Relaxed crystal structures

CePt3Al2 (P6/mmm), relaxed in PBE:
{"group": "P6/mmm", "cell": {"a": 5.612, "c": 3.998}, "sites": [["Ce", "1a", 0, 0, 0], ["Pt", "3g", 0.5, 0, 0.5], ["Al", "2c", "1/3", "2/3", 0]]}

Pt2Al (Pnma), relaxed in PBE:
{"group": "Pnma", "cell": {"a": 5.462, "b": 4.104, "c": 7.997}, "sites": [["Pt", "4c", 0.8398, 0.25, 0.0686], ["Pt", "4c", 0.9553, 0.25, 0.7096], ["Al", "4c", 0.3102, 0.25, 0.1036]]}

CePt2 (Fd-3m), relaxed in PBE:
{"group": "Fd-3m", "origin": 2, "cell": {"a": 7.77}, "sites": [["Ce", "8a", 0.125, 0.125, 0.125], ["Pt", "16d", 0.5, 0.5, 0.5]]}

LaPt2 (Fd-3m), relaxed in PBE:
{"group": "Fd-3m", "origin": 2, "cell": {"a": 7.864}, "sites": [["La", "8a", 0.125, 0.125, 0.125], ["Pt", "16d", 0.5, 0.5, 0.5]]}

Pt5Al3 (Pbam), relaxed in PBE:
{"group": "Pbam", "cell": {"a": 5.466, "b": 10.882, "c": 4.001}, "sites": [["Pt", "2c", 0, 0.5, 0], ["Pt", "4g", 0.0701, 0.2314, 0], ["Pt", "4h", 0.293, 0.3929, 0.5], ["Al", "2a", 0, 0, 0], ["Al", "4h", 0.3182, 0.1399, 0.5]]}

Pt5Al3 (Cmmm), relaxed in PBE:
{"group": "Cmmm", "cell": {"a": 8.04, "b": 7.431, "c": 3.99}, "sites": [["Pt", "2a", 0, 0, 0], ["Pt", "4e", 0.25, 0.25, 0], ["Pt", "4j", 0, 0.2927, 0.5], ["Al", "2b", 0.5, 0, 0], ["Al", "4h", 0.2158, 0, 0.5]]}

RhPt4Al3 (Pbam), relaxed in PBE:
{"group": "Pbam", "cell": {"a": 5.422, "b": 10.655, "c": 4.053}, "sites": [["Rh", "2c", 0, 0.5, 0], ["Pt", "4g", 0.1023, 0.2304, 0], ["Pt", "4h", 0.3077, 0.3904, 0.5], ["Al", "2a", 0, 0, 0], ["Al", "4h", 0.3351, 0.1341, 0.5]]}

Pt5Al2Si (Pbam), relaxed in PBE:
{"group": "Pbam", "cell": {"a": 5.51, "b": 10.753, "c": 4.009}, "sites": [["Pt", "2c", 0, 0.5, 0], ["Pt", "4g", 0.0807, 0.2218, 0], ["Pt", "4h", 0.3066, 0.4035, 0.5], ["Si", "2a", 0, 0, 0], ["Al", "4h", 0.3486, 0.1494, 0.5]]}

Pt3Al2 (C2/m), relaxed in PBE:
{"group": "C2/m", "cell": {"a": 14.08, "b": 4.016, "c": 5.456, "beta": 105.75}, "sites": [["Pt", "2a", 0, 0, 0], ["Pt", "2c", 0, 0, 0.5], ["Pt", "4i", 0.6154, 0, 0.35], ["Pt", "4i", 0.2132, 0, 0.1288], ["Al", "4i", 0.589, 0, 0.8361], ["Al", "4i", 0.1955, 0, 0.6139]]}

Pt4CuAl3 (Cmmm), relaxed in PBE:
{"group": "Cmmm", "cell": {"a": 7.968, "b": 7.175, "c": 4.023}, "sites": [["Cu", "2a", 0, 0, 0], ["Pt", "4e", 0.25, 0.25, 0], ["Pt", "4j", 0, 0.2805, 0.5], ["Al", "2b", 0.5, 0, 0], ["Al", "4h", 0.22, 0, 0.5]]}

Pt4CuAl3 (Pbam), relaxed in PBE:
{"group": "Pbam", "cell": {"a": 5.432, "b": 10.7, "c": 4.027}, "sites": [["Cu", "2c", 0, 0.5, 0], ["Pt", "4g", 0.0492, 0.2374, 0], ["Pt", "4h", 0.2764, 0.4082, 0.5], ["Al", "2a", 0, 0, 0], ["Al", "4h", 0.3042, 0.1492, 0.5]]}

Pt3Al2 (Pnma), relaxed in PBE:
{"group": "Pnma", "cell": {"a": 5.471, "b": 3.997, "c": 13.607}, "sites": [["Pt", "4c", 0.6504, 0.25, 0.0382], ["Pt", "4c", 0.9236, 0.75, 0.1375], ["Pt", "4c", 0.2058, 0.25, 0.2351], ["Al", "4c", 0.1446, 0.25, 0.0526], ["Al", "4c", 0.4545, 0.75, 0.1594]]}

Pt6Al3Si (Pmn21), no spin, relaxed in PBE:
{"group": "Pmn2_1", "cell": {"a": 3.97, "b": 5.528, "c": 13.618}, "sites": [["Pt", "2a", 0, 0.4088, 0.038], ["Pt", "2a", 0, 0.9254, 0.4865], ["Pt", "2a", 0, 0.8415, 0.8702], ["Pt", "2a", 0, 0.3295, 0.6402], ["Pt", "2a", 0, 0.9483, 0.2362], ["Pt", "2a", 0, 0.4495, 0.2684], ["Si", "2a", 0, 0.8728, 0.0597], ["Al", "2a", 0, 0.4058, 0.4484], ["Al", "2a", 0, 0.2975, 0.8447], ["Al", "2a", 0, 0.7895, 0.6713]]}

PdPtAl (Pnma), relaxed in PBE:
{"group": "Pnma", "cell": {"a": 5.485, "b": 4.108, "c": 7.893}, "sites": [["Pt", "4c", 0.8337, 0.25, 0.0664], ["Pd", "4c", 0.9576, 0.25, 0.7094], ["Al", "4c", 0.3005, 0.25, 0.1072]]}

PdPt3Al2 (P21/m), no spin, relaxed in PBE:
{"group": "P2_1/m", "cell": {"a": 5.453, "b": 4.107, "c": 7.969, "beta": 90.04}, "sites": [["Pd", "2e", 0.8387, 0.25, 0.0688], ["Pt", "2e", 0.3391, 0.25, 0.4327], ["Pt", "2e", 0.9568, 0.25, 0.7136], ["Pt", "2e", 0.457, 0.25, 0.791], ["Al", "2e", 0.3103, 0.25, 0.1034], ["Al", "2e", 0.8136, 0.25, 0.398]]}

Pt2Al (C2/m), relaxed in PBE:
{"group": "C2/m", "cell": {"a": 8.642, "b": 3.907, "c": 5.504, "beta": 103.3}, "sites": [["Pt", "2a", 0, 0, 0], ["Pt", "2c", 0, 0, 0.5], ["Pt", "4i", 0.6792, 0, 0.8013], ["Al", "4i", 0.6509, 0, 0.3058]]}
